Relaxed structures from a DFT study of an adlayer of CO on Ru(0001)

They can include metastable forms and reference structures, such as a clean host or a free molecule. Learned potentials proposed many of the starting structures, and made any amorphous part.

A slab (C8O8Ru64), relaxed in rev-vdW-DF2 with the first 32 atoms held:
80
Lattice="10.8425 0 0 -5.4212 9.3898 0 0 0 22.5" pbc="T T F"
Ru 0 1.565 6
Ru 2.711 1.565 6
Ru 5.421 1.565 6
Ru 8.132 1.565 6
Ru -1.355 3.912 6
Ru 1.355 3.912 6
Ru 4.066 3.912 6
Ru 6.777 3.912 6
Ru -2.711 6.26 6
Ru 0 6.26 6
Ru 2.711 6.26 6
Ru 5.421 6.26 6
Ru -4.066 8.607 6
Ru -1.355 8.607 6
Ru 1.355 8.607 6
Ru 4.066 8.607 6
Ru 1.355 0.783 8.138
Ru 4.066 0.783 8.138
Ru 6.777 0.783 8.138
Ru 9.487 0.783 8.138
Ru 0 3.13 8.138
Ru 2.711 3.13 8.138
Ru 5.421 3.13 8.138
Ru 8.132 3.13 8.138
Ru -1.355 5.477 8.138
Ru 1.355 5.477 8.138
Ru 4.066 5.477 8.138
Ru 6.777 5.477 8.138
Ru -2.711 7.825 8.138
Ru 0 7.825 8.138
Ru 2.711 7.825 8.138
Ru 5.421 7.825 8.138
Ru 8.138 1.547 10.25
Ru 2.716 1.538 10.266
Ru 0.012 1.57 10.264
Ru 5.423 1.571 10.268
Ru -1.333 3.903 10.258
Ru 1.362 3.907 10.26
Ru 4.074 3.906 10.26
Ru 6.766 3.902 10.26
Ru -2.704 6.233 10.254
Ru 2.717 6.241 10.255
Ru -0.003 6.268 10.265
Ru 5.439 6.267 10.263
Ru -4.076 8.604 10.261
Ru -1.333 8.604 10.259
Ru 1.359 8.595 10.251
Ru 4.076 8.594 10.252
Ru 1.359 0.756 12.314
Ru 4.065 0.759 12.314
Ru -0.001 3.118 12.32
Ru 5.425 3.119 12.319
Ru -1.355 5.486 12.31
Ru 6.782 5.483 12.311
Ru -0.014 7.812 12.317
Ru 5.437 7.815 12.318
Ru 6.738 0.783 12.424
Ru 9.533 0.785 12.423
Ru 2.712 3.061 12.435
Ru 8.135 3.154 12.424
Ru 1.316 5.459 12.42
Ru 4.112 5.461 12.422
Ru -2.709 7.812 12.44
Ru 2.713 7.804 12.398
C 6.314 0.939 14.269
C 9.894 0.933 14.282
C 2.702 2.638 14.285
C 8.106 3.59 14.273
C 0.894 5.277 14.264
C 4.476 5.291 14.278
C -2.714 7.832 14.335
C 2.678 7.805 14.3
O 6.085 1.036 15.4
O 10.094 1.028 15.418
O 2.693 2.399 15.418
O 8.091 3.833 15.405
O 0.669 5.16 15.393
O 4.674 5.18 15.413
O -2.715 7.846 15.491
O 2.657 7.805 15.453

A slab (C8O8Ru64), relaxed in rev-vdW-DF2 with the first 32 atoms held:
80
Lattice="10.8425 0 0 -5.4212 9.3898 0 0 0 22.5" pbc="T T F"
Ru 0 1.565 6
Ru 2.711 1.565 6
Ru 5.421 1.565 6
Ru 8.132 1.565 6
Ru -1.355 3.912 6
Ru 1.355 3.912 6
Ru 4.066 3.912 6
Ru 6.777 3.912 6
Ru -2.711 6.26 6
Ru 0 6.26 6
Ru 2.711 6.26 6
Ru 5.421 6.26 6
Ru -4.066 8.607 6
Ru -1.355 8.607 6
Ru 1.355 8.607 6
Ru 4.066 8.607 6
Ru 1.355 0.783 8.138
Ru 4.066 0.783 8.138
Ru 6.777 0.783 8.138
Ru 9.487 0.783 8.138
Ru 0 3.13 8.138
Ru 2.711 3.13 8.138
Ru 5.421 3.13 8.138
Ru 8.132 3.13 8.138
Ru -1.355 5.477 8.138
Ru 1.355 5.477 8.138
Ru 4.066 5.477 8.138
Ru 6.777 5.477 8.138
Ru -2.711 7.825 8.138
Ru 0 7.825 8.138
Ru 2.711 7.825 8.138
Ru 5.421 7.825 8.138
Ru -1.353 3.913 10.247
Ru 1.359 3.922 10.232
Ru 4.079 3.918 10.25
Ru -2.697 6.263 10.232
Ru 2.719 6.253 10.24
Ru 2.713 1.54 10.262
Ru 5.418 1.549 10.253
Ru 0.008 1.557 10.255
Ru 8.145 1.553 10.275
Ru 6.774 3.914 10.275
Ru 5.427 6.249 10.258
Ru 0.008 6.251 10.252
Ru -4.055 8.602 10.274
Ru -1.36 8.607 10.265
Ru 1.376 8.602 10.258
Ru 4.059 8.601 10.256
Ru 4.055 0.771 12.317
Ru 6.8 0.799 12.317
Ru 5.447 3.1 12.35
Ru 8.104 3.086 12.3
Ru 1.381 0.758 12.357
Ru 9.446 0.763 12.38
Ru 0.001 3.139 12.42
Ru 2.729 3.083 12.38
Ru 6.76 5.45 12.444
Ru -1.329 5.455 12.431
Ru 1.335 5.453 12.417
Ru 4.091 5.451 12.433
Ru -2.706 7.862 12.354
Ru 0.008 7.873 12.401
Ru 2.713 7.863 12.357
Ru 5.426 7.853 12.397
C 2.711 6.118 13.843
C -0.214 1.756 13.862
C 5.473 4.824 13.936
C -2.686 6.07 13.868
C -0.047 4.778 13.957
C 2.798 2.904 14.282
C 5.428 7.92 14.308
C -0.001 8.122 14.293
O -0.138 1.543 15.023
O -2.689 6.37 15.014
O 2.694 6.39 14.998
O 5.443 4.591 15.092
O -0.002 4.737 15.134
O 2.828 2.816 15.429
O -0.008 8.257 15.437
O 5.435 7.935 15.457

A slab (C10O10Ru64), relaxed in rev-vdW-DF2 with the first 32 atoms held:
84
Lattice="10.8425 0 0 -5.4212 9.3898 0 0 0 22.5" pbc="T T F"
Ru 0 1.565 6
Ru 2.711 1.565 6
Ru 5.421 1.565 6
Ru 8.132 1.565 6
Ru -1.355 3.912 6
Ru 1.355 3.912 6
Ru 4.066 3.912 6
Ru 6.777 3.912 6
Ru -2.711 6.26 6
Ru 0 6.26 6
Ru 2.711 6.26 6
Ru 5.421 6.26 6
Ru -4.066 8.607 6
Ru -1.355 8.607 6
Ru 1.355 8.607 6
Ru 4.066 8.607 6
Ru 1.355 0.783 8.138
Ru 4.066 0.783 8.138
Ru 6.777 0.783 8.138
Ru 9.487 0.783 8.138
Ru 0 3.13 8.138
Ru 2.711 3.13 8.138
Ru 5.421 3.13 8.138
Ru 8.132 3.13 8.138
Ru -1.355 5.477 8.138
Ru 1.355 5.477 8.138
Ru 4.066 5.477 8.138
Ru 6.777 5.477 8.138
Ru -2.711 7.825 8.138
Ru 0 7.825 8.138
Ru 2.711 7.825 8.138
Ru 5.421 7.825 8.138
Ru 0.018 1.564 10.244
Ru 2.7 1.565 10.244
Ru -1.361 3.899 10.235
Ru 4.083 3.903 10.234
Ru -2.696 6.264 10.245
Ru 5.416 6.269 10.244
Ru -1.352 8.593 10.245
Ru 1.364 8.619 10.235
Ru 4.075 8.592 10.245
Ru 5.442 1.568 10.266
Ru 8.124 1.569 10.268
Ru 1.362 3.901 10.253
Ru 6.784 3.893 10.266
Ru -0.004 6.262 10.257
Ru 2.724 6.259 10.253
Ru -4.058 8.603 10.279
Ru 1.358 5.476 12.271
Ru 1.357 0.797 12.392
Ru 4.083 0.79 12.365
Ru 6.779 0.818 12.356
Ru 9.478 0.788 12.369
Ru 0.03 3.123 12.435
Ru 2.688 3.123 12.437
Ru 5.451 3.113 12.356
Ru 8.103 3.11 12.356
Ru -1.344 5.504 12.435
Ru 4.06 5.5 12.437
Ru 6.778 5.459 12.365
Ru -2.691 7.813 12.397
Ru -0.018 7.802 12.435
Ru 2.731 7.802 12.435
Ru 5.409 7.816 12.392
C -4.047 8.597 13.832
C -1.219 3.983 13.867
C 3.949 3.98 13.868
C 1.363 8.454 13.867
C 1.357 2.612 13.983
C -1.156 6.928 13.977
C 3.838 6.91 13.983
C 4.113 0.808 14.283
C 9.445 0.806 14.287
C 6.777 5.424 14.283
O -1.446 3.858 15.022
O 4.163 3.856 15.025
O -4.073 8.611 15.016
O 1.356 8.714 15.021
O -1.235 6.973 15.15
O 1.359 2.504 15.154
O 3.932 6.961 15.154
O 4.116 0.809 15.43
O 9.44 0.809 15.434
O 6.778 5.421 15.43

A slab (C10O10Ru64), relaxed in rev-vdW-DF2 with the first 32 atoms held:
84
Lattice="10.8425 0 0 -5.4212 9.3898 0 0 0 22.5" pbc="T T F"
Ru 0 1.565 6
Ru 2.711 1.565 6
Ru 5.421 1.565 6
Ru 8.132 1.565 6
Ru -1.355 3.912 6
Ru 1.355 3.912 6
Ru 4.066 3.912 6
Ru 6.777 3.912 6
Ru -2.711 6.26 6
Ru 0 6.26 6
Ru 2.711 6.26 6
Ru 5.421 6.26 6
Ru -4.066 8.607 6
Ru -1.355 8.607 6
Ru 1.355 8.607 6
Ru 4.066 8.607 6
Ru 1.355 0.783 8.138
Ru 4.066 0.783 8.138
Ru 6.777 0.783 8.138
Ru 9.487 0.783 8.138
Ru 0 3.13 8.138
Ru 2.711 3.13 8.138
Ru 5.421 3.13 8.138
Ru 8.132 3.13 8.138
Ru -1.355 5.477 8.138
Ru 1.355 5.477 8.138
Ru 4.066 5.477 8.138
Ru 6.777 5.477 8.138
Ru -2.711 7.825 8.138
Ru 0 7.825 8.138
Ru 2.711 7.825 8.138
Ru 5.421 7.825 8.138
Ru 1.341 3.893 10.249
Ru -1.34 8.598 10.249
Ru 0.002 1.569 10.269
Ru 2.716 1.552 10.256
Ru 5.427 1.583 10.251
Ru 8.137 1.558 10.258
Ru -1.337 3.908 10.257
Ru 4.086 3.907 10.257
Ru 6.777 3.901 10.264
Ru -2.708 6.252 10.251
Ru 0.006 6.262 10.258
Ru 2.729 6.252 10.258
Ru 5.431 6.26 10.256
Ru -4.049 8.602 10.251
Ru 1.35 8.589 10.26
Ru 4.068 8.614 10.258
Ru 9.489 0.782 12.31
Ru -0.002 3.133 12.326
Ru 5.418 3.117 12.328
Ru 4.07 5.461 12.306
Ru -0.012 7.827 12.315
Ru 2.708 7.826 12.317
Ru 6.784 0.733 12.423
Ru 1.317 0.803 12.412
Ru 4.089 0.784 12.4
Ru 8.157 3.09 12.414
Ru 2.723 3.156 12.408
Ru 6.749 5.444 12.396
Ru -1.335 5.476 12.407
Ru 1.379 5.506 12.399
Ru -2.715 7.813 12.39
Ru 5.369 7.831 12.412
C 0.908 1.131 14.242
C 6.272 5.037 14.196
C 1.607 6.199 14.163
C 4.77 7.815 14.219
C 7.012 0.262 14.25
C 4.136 0.854 14.302
C 8.406 2.808 14.277
C 2.828 3.506 14.277
C -1.218 5.46 14.305
C -2.997 7.796 14.273
O 6.021 4.83 15.309
O 1.711 6.502 15.278
O 4.481 7.804 15.341
O 7.133 0.013 15.374
O 0.679 1.303 15.364
O 8.562 2.656 15.412
O 2.91 3.689 15.415
O -3.139 7.79 15.419
O 4.16 0.889 15.455
O -1.156 5.453 15.457

A slab (C10O10Ru64), relaxed in rev-vdW-DF2 with the first 32 atoms held:
84
Lattice="10.8425 0 0 -5.4212 9.3898 0 0 0 22.5" pbc="T T F"
Ru 0 1.565 6
Ru 2.711 1.565 6
Ru 5.421 1.565 6
Ru 8.132 1.565 6
Ru -1.355 3.912 6
Ru 1.355 3.912 6
Ru 4.066 3.912 6
Ru 6.777 3.912 6
Ru -2.711 6.26 6
Ru 0 6.26 6
Ru 2.711 6.26 6
Ru 5.421 6.26 6
Ru -4.066 8.607 6
Ru -1.355 8.607 6
Ru 1.355 8.607 6
Ru 4.066 8.607 6
Ru 1.355 0.783 8.138
Ru 4.066 0.783 8.138
Ru 6.777 0.783 8.138
Ru 9.487 0.783 8.138
Ru 0 3.13 8.138
Ru 2.711 3.13 8.138
Ru 5.421 3.13 8.138
Ru 8.132 3.13 8.138
Ru -1.355 5.477 8.138
Ru 1.355 5.477 8.138
Ru 4.066 5.477 8.138
Ru 6.777 5.477 8.138
Ru -2.711 7.825 8.138
Ru 0 7.825 8.138
Ru 2.711 7.825 8.138
Ru 5.421 7.825 8.138
Ru 4.073 3.915 10.233
Ru 2.719 6.258 10.241
Ru -4.068 8.599 10.224
Ru 1.369 8.605 10.236
Ru 4.072 8.598 10.25
Ru 0.018 1.565 10.259
Ru 2.705 1.56 10.258
Ru 5.435 1.564 10.262
Ru 8.122 1.565 10.263
Ru -1.353 3.904 10.253
Ru 1.358 3.889 10.253
Ru 6.778 3.892 10.259
Ru -2.696 6.264 10.259
Ru -0.014 6.266 10.256
Ru 5.42 6.263 10.25
Ru -1.354 8.596 10.259
Ru -0.013 3.131 12.346
Ru 8.121 3.122 12.314
Ru -1.356 5.459 12.347
Ru 1.348 0.802 12.415
Ru 4.096 0.796 12.376
Ru 6.774 0.821 12.353
Ru 9.467 0.819 12.386
Ru 2.69 3.113 12.435
Ru 5.444 3.11 12.351
Ru 6.8 5.431 12.383
Ru 1.324 5.455 12.363
Ru 4.064 5.496 12.418
Ru -2.697 7.808 12.421
Ru -0.026 7.807 12.436
Ru 2.728 7.808 12.413
Ru 5.395 7.811 12.419
C 1.5 2.27 13.928
C 3.971 3.988 13.855
C 4.113 7.056 13.947
C -1.363 7.212 13.933
C 1.385 8.471 13.85
C -4.082 8.561 13.878
C 4.167 0.841 14.295
C 9.38 0.999 14.291
C 6.912 5.273 14.288
C 1.257 5.42 14.282
O 4.173 3.881 15.018
O 1.386 8.716 15.01
O 1.313 2.353 15.088
O -1.37 7.001 15.092
O 4.084 7.045 15.125
O -4.08 8.595 15.061
O 4.19 0.857 15.443
O 9.34 1.097 15.435
O 6.976 5.193 15.434
O 1.238 5.411 15.43

A slab (C10O10Ru64), relaxed in rev-vdW-DF2 with the first 32 atoms held:
84
Lattice="10.8425 0 0 -5.4212 9.3898 0 0 0 22.5" pbc="T T F"
Ru 0 1.565 6
Ru 2.711 1.565 6
Ru 5.421 1.565 6
Ru 8.132 1.565 6
Ru -1.355 3.912 6
Ru 1.355 3.912 6
Ru 4.066 3.912 6
Ru 6.777 3.912 6
Ru -2.711 6.26 6
Ru 0 6.26 6
Ru 2.711 6.26 6
Ru 5.421 6.26 6
Ru -4.066 8.607 6
Ru -1.355 8.607 6
Ru 1.355 8.607 6
Ru 4.066 8.607 6
Ru 1.355 0.783 8.138
Ru 4.066 0.783 8.138
Ru 6.777 0.783 8.138
Ru 9.487 0.783 8.138
Ru 0 3.13 8.138
Ru 2.711 3.13 8.138
Ru 5.421 3.13 8.138
Ru 8.132 3.13 8.138
Ru -1.355 5.477 8.138
Ru 1.355 5.477 8.138
Ru 4.066 5.477 8.138
Ru 6.777 5.477 8.138
Ru -2.711 7.825 8.138
Ru 0 7.825 8.138
Ru 2.711 7.825 8.138
Ru 5.421 7.825 8.138
Ru -1.347 3.928 10.233
Ru 4.077 3.904 10.25
Ru 1.339 8.588 10.231
Ru 0.006 1.567 10.253
Ru 2.711 1.554 10.251
Ru 5.433 1.567 10.266
Ru 8.141 1.555 10.28
Ru 1.373 3.905 10.253
Ru 6.776 3.899 10.264
Ru -2.702 6.249 10.259
Ru 2.717 6.242 10.254
Ru 0.002 6.261 10.261
Ru 5.426 6.276 10.251
Ru -4.068 8.598 10.262
Ru -1.342 8.604 10.255
Ru 4.084 8.598 10.264
Ru 9.503 0.761 12.312
Ru 5.408 3.128 12.323
Ru -1.36 5.47 12.309
Ru 0.004 7.83 12.314
Ru 5.418 7.815 12.327
Ru 1.327 0.748 12.403
Ru 4.098 0.784 12.413
Ru 6.777 0.795 12.37
Ru -0.052 3.137 12.402
Ru 2.711 3.117 12.389
Ru 8.115 3.115 12.373
Ru 1.315 5.5 12.413
Ru 4.081 5.489 12.401
Ru 6.783 5.452 12.418
Ru -2.684 7.794 12.406
Ru 2.71 7.864 12.41
C 7.245 2.09 13.918
C 0.938 0.378 14.23
C -0.577 3.161 14.236
C 0.945 5.846 14.248
C 2.717 8.389 14.241
C 4.403 0.804 14.291
C 2.515 3.107 14.284
C 6.969 5.159 14.287
C 4.078 5.685 14.293
C -2.312 7.577 14.259
O 7.184 2.097 15.095
O 0.723 0.18 15.351
O 4.563 0.816 15.434
O 2.414 3.105 15.433
O -0.811 3.169 15.368
O 7.069 4.994 15.425
O 4.077 5.79 15.442
O 0.74 6.029 15.372
O -2.092 7.458 15.388
O 2.748 8.648 15.368

A slab (C12O12Ru64), relaxed in rev-vdW-DF2 with the first 32 atoms held:
88
Lattice="10.8425 0 0 -5.4212 9.3898 0 0 0 22.5" pbc="T T F"
Ru 0 1.565 6
Ru 2.711 1.565 6
Ru 5.421 1.565 6
Ru 8.132 1.565 6
Ru -1.355 3.912 6
Ru 1.355 3.912 6
Ru 4.066 3.912 6
Ru 6.777 3.912 6
Ru -2.711 6.26 6
Ru 0 6.26 6
Ru 2.711 6.26 6
Ru 5.421 6.26 6
Ru -4.066 8.607 6
Ru -1.355 8.607 6
Ru 1.355 8.607 6
Ru 4.066 8.607 6
Ru 1.355 0.783 8.138
Ru 4.066 0.783 8.138
Ru 6.777 0.783 8.138
Ru 9.487 0.783 8.138
Ru 0 3.13 8.138
Ru 2.711 3.13 8.138
Ru 5.421 3.13 8.138
Ru 8.132 3.13 8.138
Ru -1.355 5.477 8.138
Ru 1.355 5.477 8.138
Ru 4.066 5.477 8.138
Ru 6.777 5.477 8.138
Ru -2.711 7.825 8.138
Ru 0 7.825 8.138
Ru 2.711 7.825 8.138
Ru 5.421 7.825 8.138
Ru 0.022 1.568 10.245
Ru 2.702 1.57 10.249
Ru 5.441 1.568 10.245
Ru 8.124 1.571 10.249
Ru -1.349 3.909 10.239
Ru 1.363 3.895 10.245
Ru 4.073 3.91 10.239
Ru 6.786 3.893 10.245
Ru -2.691 6.263 10.245
Ru -0.008 6.266 10.249
Ru 2.733 6.263 10.245
Ru 5.412 6.265 10.249
Ru -4.059 8.604 10.239
Ru -1.346 8.588 10.245
Ru 1.362 8.604 10.239
Ru 4.074 8.59 10.245
Ru 4.071 0.778 12.337
Ru 9.495 0.783 12.337
Ru 1.363 5.478 12.337
Ru 6.781 5.473 12.337
Ru 1.363 0.802 12.405
Ru 6.784 0.804 12.412
Ru 0.026 3.116 12.422
Ru 2.697 3.115 12.412
Ru 5.447 3.117 12.422
Ru 8.12 3.116 12.405
Ru -1.348 5.499 12.412
Ru 4.073 5.497 12.405
Ru -2.684 7.812 12.422
Ru -0.012 7.811 12.405
Ru 2.736 7.811 12.422
Ru 5.407 7.81 12.412
C 1.329 2.394 13.945
C 6.726 2.35 13.945
C -1.306 3.907 13.872
C 4.098 3.879 13.872
C -1.406 7.046 13.945
C 4.04 7.088 13.945
C -4.034 8.573 13.872
C 1.404 8.602 13.872
C 4.063 0.774 14.265
C 9.496 0.794 14.265
C 1.364 5.489 14.265
C 6.774 5.469 14.265
O 6.772 2.345 15.121
O 1.359 2.358 15.121
O -1.358 3.916 15.053
O 4.064 3.918 15.053
O -1.359 7.04 15.121
O 4.07 7.053 15.121
O -4.067 8.613 15.053
O 1.352 8.611 15.053
O 4.058 0.775 15.411
O 9.493 0.8 15.411
O 1.361 5.495 15.411
O 6.768 5.47 15.411

A slab (C12O12Ru64), relaxed in rev-vdW-DF2 with the first 32 atoms held:
88
Lattice="10.8425 0 0 -5.4212 9.3898 0 0 0 22.5" pbc="T T F"
Ru 0 1.565 6
Ru 2.711 1.565 6
Ru 5.421 1.565 6
Ru 8.132 1.565 6
Ru -1.355 3.912 6
Ru 1.355 3.912 6
Ru 4.066 3.912 6
Ru 6.777 3.912 6
Ru -2.711 6.26 6
Ru 0 6.26 6
Ru 2.711 6.26 6
Ru 5.421 6.26 6
Ru -4.066 8.607 6
Ru -1.355 8.607 6
Ru 1.355 8.607 6
Ru 4.066 8.607 6
Ru 1.355 0.783 8.138
Ru 4.066 0.783 8.138
Ru 6.777 0.783 8.138
Ru 9.487 0.783 8.138
Ru 0 3.13 8.138
Ru 2.711 3.13 8.138
Ru 5.421 3.13 8.138
Ru 8.132 3.13 8.138
Ru -1.355 5.477 8.138
Ru 1.355 5.477 8.138
Ru 4.066 5.477 8.138
Ru 6.777 5.477 8.138
Ru -2.711 7.825 8.138
Ru 0 7.825 8.138
Ru 2.711 7.825 8.138
Ru 5.421 7.825 8.138
Ru 2.719 1.546 10.245
Ru 8.14 1.546 10.245
Ru 0.006 1.562 10.239
Ru 5.427 1.562 10.238
Ru -1.334 3.915 10.245
Ru 1.346 3.918 10.249
Ru 4.087 3.915 10.246
Ru 6.767 3.917 10.249
Ru 0.008 6.242 10.245
Ru 5.429 6.241 10.245
Ru -2.704 6.256 10.239
Ru 2.717 6.257 10.238
Ru -4.045 8.61 10.245
Ru -1.364 8.613 10.249
Ru 1.376 8.61 10.245
Ru 4.057 8.613 10.249
Ru 2.716 3.127 12.337
Ru 8.139 3.129 12.336
Ru 0.006 7.823 12.337
Ru 5.427 7.822 12.337
Ru 1.38 0.769 12.421
Ru 4.052 0.767 12.408
Ru 6.802 0.769 12.422
Ru 9.473 0.767 12.408
Ru 0.007 3.149 12.408
Ru 5.428 3.15 12.409
Ru -1.331 5.464 12.421
Ru 1.341 5.462 12.409
Ru 4.091 5.464 12.421
Ru 6.763 5.462 12.408
Ru -2.704 7.845 12.409
Ru 2.718 7.845 12.408
C 2.67 0.014 13.945
C 8.092 0.031 13.945
C 0.036 1.54 13.873
C 5.46 1.545 13.873
C -0.027 4.724 13.944
C 5.381 4.71 13.944
C -2.674 6.244 13.872
C 2.743 6.232 13.872
C 2.711 3.125 14.265
C 8.136 3.134 14.264
C 0.003 7.827 14.265
C 5.419 7.821 14.265
O 8.131 0.005 15.121
O -0.006 1.564 15.054
O 5.416 1.566 15.054
O 0.004 4.7 15.12
O 5.419 4.693 15.12
O -2.715 6.263 15.053
O 2.705 6.259 15.053
O -2.713 9.387 15.121
O 2.705 3.126 15.411
O 8.132 3.139 15.41
O 0 7.831 15.411
O 5.414 7.822 15.411

A slab (C12O12Ru64), relaxed in rev-vdW-DF2 with the first 32 atoms held:
88
Lattice="10.8425 0 0 -5.4212 9.3898 0 0 0 22.5" pbc="T T F"
Ru 0 1.565 6
Ru 2.711 1.565 6
Ru 5.421 1.565 6
Ru 8.132 1.565 6
Ru -1.355 3.912 6
Ru 1.355 3.912 6
Ru 4.066 3.912 6
Ru 6.777 3.912 6
Ru -2.711 6.26 6
Ru 0 6.26 6
Ru 2.711 6.26 6
Ru 5.421 6.26 6
Ru -4.066 8.607 6
Ru -1.355 8.607 6
Ru 1.355 8.607 6
Ru 4.066 8.607 6
Ru 1.355 0.783 8.138
Ru 4.066 0.783 8.138
Ru 6.777 0.783 8.138
Ru 9.487 0.783 8.138
Ru 0 3.13 8.138
Ru 2.711 3.13 8.138
Ru 5.421 3.13 8.138
Ru 8.132 3.13 8.138
Ru -1.355 5.477 8.138
Ru 1.355 5.477 8.138
Ru 4.066 5.477 8.138
Ru 6.777 5.477 8.138
Ru -2.711 7.825 8.138
Ru 0 7.825 8.138
Ru 2.711 7.825 8.138
Ru 5.421 7.825 8.138
Ru 2.718 1.546 10.245
Ru 8.14 1.546 10.245
Ru 0.006 1.562 10.239
Ru 5.426 1.562 10.239
Ru -1.335 3.916 10.245
Ru 1.346 3.918 10.249
Ru 4.086 3.916 10.245
Ru 6.767 3.918 10.249
Ru 0.007 6.241 10.245
Ru 5.429 6.241 10.245
Ru -2.704 6.256 10.238
Ru 2.717 6.257 10.238
Ru -4.046 8.61 10.245
Ru -1.365 8.613 10.249
Ru 1.376 8.61 10.245
Ru 4.056 8.613 10.249
Ru 2.717 3.126 12.337
Ru 8.137 3.128 12.336
Ru 0.005 7.822 12.337
Ru 5.425 7.822 12.337
Ru 1.379 0.769 12.421
Ru 4.051 0.768 12.407
Ru 6.801 0.769 12.422
Ru 9.472 0.767 12.408
Ru 0.005 3.151 12.409
Ru 5.426 3.15 12.408
Ru -1.332 5.464 12.419
Ru 1.34 5.463 12.41
Ru 4.09 5.464 12.421
Ru 6.761 5.462 12.41
Ru -2.705 7.846 12.41
Ru 2.716 7.845 12.407
C 2.667 0.011 13.945
C 8.088 0.032 13.945
C 0.037 1.548 13.873
C 5.464 1.542 13.872
C -0.021 4.714 13.944
C 5.391 4.724 13.944
C -2.681 6.244 13.872
C 2.74 6.231 13.872
C 2.716 3.126 14.264
C 8.135 3.133 14.264
C 0 7.824 14.265
C 5.416 7.826 14.265
O 8.128 0.004 15.121
O -0.004 1.568 15.054
O 5.417 1.568 15.053
O 0.003 4.695 15.12
O 5.422 4.699 15.121
O -2.714 6.262 15.054
O 2.706 6.262 15.053
O -2.715 9.387 15.121
O 2.714 3.127 15.41
O 8.132 3.136 15.41
O -0.004 7.826 15.411
O 5.41 7.829 15.411

A slab (C13O13Ru64), relaxed in rev-vdW-DF2 with the first 32 atoms held:
90
Lattice="10.8425 0 0 -5.4212 9.3898 0 0 0 22.5" pbc="T T F"
Ru 0 1.565 6
Ru 2.711 1.565 6
Ru 5.421 1.565 6
Ru 8.132 1.565 6
Ru -1.355 3.912 6
Ru 1.355 3.912 6
Ru 4.066 3.912 6
Ru 6.777 3.912 6
Ru -2.711 6.26 6
Ru 0 6.26 6
Ru 2.711 6.26 6
Ru 5.421 6.26 6
Ru -4.066 8.607 6
Ru -1.355 8.607 6
Ru 1.355 8.607 6
Ru 4.066 8.607 6
Ru 1.355 0.783 8.138
Ru 4.066 0.783 8.138
Ru 6.777 0.783 8.138
Ru 9.487 0.783 8.138
Ru 0 3.13 8.138
Ru 2.711 3.13 8.138
Ru 5.421 3.13 8.138
Ru 8.132 3.13 8.138
Ru -1.355 5.477 8.138
Ru 1.355 5.477 8.138
Ru 4.066 5.477 8.138
Ru 6.777 5.477 8.138
Ru -2.711 7.825 8.138
Ru 0 7.825 8.138
Ru 2.711 7.825 8.138
Ru 5.421 7.825 8.138
Ru 0.008 1.569 10.248
Ru 2.697 1.556 10.248
Ru 5.42 1.565 10.248
Ru 8.14 1.556 10.245
Ru -1.343 3.911 10.245
Ru 1.366 3.931 10.249
Ru 4.086 3.897 10.249
Ru 6.776 3.921 10.239
Ru 0.001 6.245 10.242
Ru -2.704 6.257 10.246
Ru 2.715 6.252 10.249
Ru 5.427 6.253 10.245
Ru -4.05 8.607 10.24
Ru -1.353 8.607 10.246
Ru 1.364 8.609 10.245
Ru 4.06 8.605 10.246
Ru 1.373 0.76 12.344
Ru 5.427 3.16 12.348
Ru 4.071 0.777 12.432
Ru 6.771 0.756 12.428
Ru 9.472 0.799 12.431
Ru -0.013 3.124 12.432
Ru 8.082 3.132 12.366
Ru -1.365 5.448 12.39
Ru 1.329 5.473 12.352
Ru 4.069 5.488 12.436
Ru 6.759 5.5 12.39
Ru -2.681 7.831 12.39
Ru 0.023 7.776 12.371
Ru 2.731 7.834 12.431
Ru 5.454 7.868 12.37
Ru 2.709 3.131 12.485
C 8.133 0.002 13.934
C 2.701 1.471 13.864
C 4.17 3.934 13.869
C 1.302 3.965 13.864
C 5.396 0.849 13.995
C -0.619 1.964 14.001
C 3.347 6.58 13.998
C 7.539 2.985 14.202
C 0.424 7.403 14.21
C 5.567 8.414 14.206
C -1.403 5.15 14.278
C 6.511 5.696 14.275
C -2.407 7.945 14.279
O 2.517 1.409 15.03
O 4.29 3.824 15.039
O 1.32 4.153 15.031
O 8.131 0.003 15.112
O 5.393 0.895 15.165
O -0.585 1.941 15.172
O 3.3 6.566 15.168
O 7.325 2.918 15.331
O 0.591 7.259 15.34
O 5.61 8.636 15.336
O -1.413 5.012 15.419
O 6.394 5.776 15.417
O -2.281 8.006 15.42
